Relaxed structures: F-43m CuI(110) on P2/c ScTaO4(110)

3 cells of CuI(110) on 2 of ScTaO4(110), with [1-1-2] along [1-10]; the film is strained by +1.7% and −1.7% in the plane and +0.2% along its normal. The learned potential PET-MAD placed the film on the substrate, for up to three pairs of terminations. DFT then relaxed up to 6 Å on each side of the interface, with the rest of the substrate held and the rest of the film rigid, and the same atoms of each slab alone.

The strained slab of F-43m CuI(110) alone (27 Cu and 27 I atoms), relaxed in r2SCAN+rVV10:
54
Lattice="-0.1221 7.4342 0 -10.2169 0 0 0 0 30.24" pbc="T T F"
I -5.962 0.574 6.56
I -9.413 3.055 6.564
I -2.641 5.529 6.56
Cu -8.07 1.243 7.813
Cu -1.301 3.718 7.815
Cu -4.747 6.194 7.813
Cu -5.605 1.944 8.67
Cu -9.052 4.422 8.673
Cu -2.282 6.894 8.671
I -2.873 1.956 8.816
I -6.319 4.437 8.82
I -9.768 6.916 8.818
Cu -8.665 0.81 10.764
Cu -1.895 3.286 10.761
Cu -5.34 5.766 10.763
I -6.101 0.77 10.948
I -9.548 3.248 10.949
I -2.777 5.724 10.95
Cu -5.272 2.098 13.006
I -2.684 2.072 13.005
Cu -8.718 4.576 13.006
I -6.131 4.55 13.005
I -9.577 7.028 13.005
Cu -1.948 7.054 13.006
I -6.07 0.833 15.125
Cu -8.657 0.859 15.126
I -9.516 3.311 15.125
Cu -1.887 3.337 15.126
Cu -5.333 5.815 15.126
I -2.746 5.789 15.125
Cu -5.272 2.098 17.246
I -2.684 2.072 17.245
Cu -8.718 4.576 17.246
I -6.131 4.55 17.245
I -9.577 7.028 17.245
Cu -1.948 7.054 17.246
I -6.103 0.766 19.298
I -9.55 3.244 19.298
I -2.779 5.722 19.298
Cu -8.665 0.808 19.496
Cu -1.894 3.286 19.496
Cu -5.34 5.764 19.496
I -2.878 1.953 21.432
I -6.325 4.431 21.432
I -9.771 6.909 21.432
Cu -5.605 1.941 21.576
Cu -9.051 4.419 21.576
Cu -2.28 6.897 21.576
Cu -8.074 1.251 22.417
Cu -1.303 3.729 22.417
Cu -4.75 6.207 22.417
I -5.976 0.571 23.68
I -9.422 3.049 23.68
I -2.652 5.527 23.68
